Relaxed crystal structures

Sr2AuN (Cmcm), relaxed in PBE:
{"group": "Cmcm", "cell": {"a": 3.776, "b": 19.215, "c": 5.293}, "sites": [["Sr", "4c", 0, 0.1008, 0.25], ["Sr", "4c", 0, 0.2854, 0.25], ["Au", "4c", 0, 0.4601, 0.25], ["N", "4c", 0, 0.6926, 0.25]]}

Sr3SbN (Pm-3m), relaxed in PBE:
{"group": "Pm-3m", "cell": {"a": 5.207}, "sites": [["Sr", "3c", 0, 0.5, 0.5], ["Sb", "1a", 0, 0, 0], ["N", "1b", 0.5, 0.5, 0.5]]}

SrTiN2 (P4/nmm), relaxed in PBE:
{"group": "P4/nmm", "origin": 2, "cell": {"a": 3.895, "c": 7.753}, "sites": [["Sr", "2c", 0.25, 0.25, 0.8387], ["Ti", "2c", 0.25, 0.25, 0.4135], ["N", "2b", 0.75, 0.25, 0.5], ["N", "2c", 0.25, 0.25, 0.1766]]}

SrHfN2 (R-3m), relaxed in PBE:
{"group": "R-3m", "cell": {"a": 3.359, "c": 17.76}, "sites": [["Sr", "3a", 0, 0, 0], ["Hf", "3b", 0, 0, 0.5], ["N", "6c", 0, 0, 0.233]]}

MgHfN2 (R-3m), relaxed in PBE:
{"group": "R-3m", "cell": {"a": 3.2, "c": 15.447}, "sites": [["Mg", "3a", 0, 0, 0], ["Hf", "3b", 0, 0, 0.5], ["N", "6c", 0, 0, 0.2455]]}

SrHfN2 (P4/nmm), relaxed in PBE:
{"group": "P4/nmm", "origin": 2, "cell": {"a": 4.047, "c": 8.267}, "sites": [["Sr", "2c", 0.25, 0.25, 0.8583], ["Hf", "2c", 0.25, 0.25, 0.4072], ["N", "2b", 0.75, 0.25, 0.5], ["N", "2c", 0.25, 0.25, 0.1647]]}

SrZrN2 (P4/nmm), relaxed in PBE:
{"group": "P4/nmm", "origin": 2, "cell": {"a": 4.07, "c": 8.306}, "sites": [["Sr", "2c", 0.25, 0.25, 0.8583], ["Zr", "2c", 0.25, 0.25, 0.4056], ["N", "2b", 0.75, 0.25, 0.5], ["N", "2c", 0.25, 0.25, 0.1628]]}

Sr2ZnN2 (I4/mmm), relaxed in PBE:
{"group": "I4/mmm", "cell": {"a": 3.877, "c": 12.846}, "sites": [["Sr", "4e", 0, 0, 0.3412], ["Zn", "2a", 0, 0, 0], ["N", "4e", 0, 0, 0.1432]]}

Sr3IrN3 (P63/m), relaxed in PBE:
{"group": "P6_3/m", "cell": {"a": 7.725, "c": 5.325}, "sites": [["Sr", "6h", 0.3619, 0.2653, 0.25], ["Ir", "2c", "1/3", "2/3", 0.25], ["N", "6h", 0.1059, 0.4063, 0.25]]}
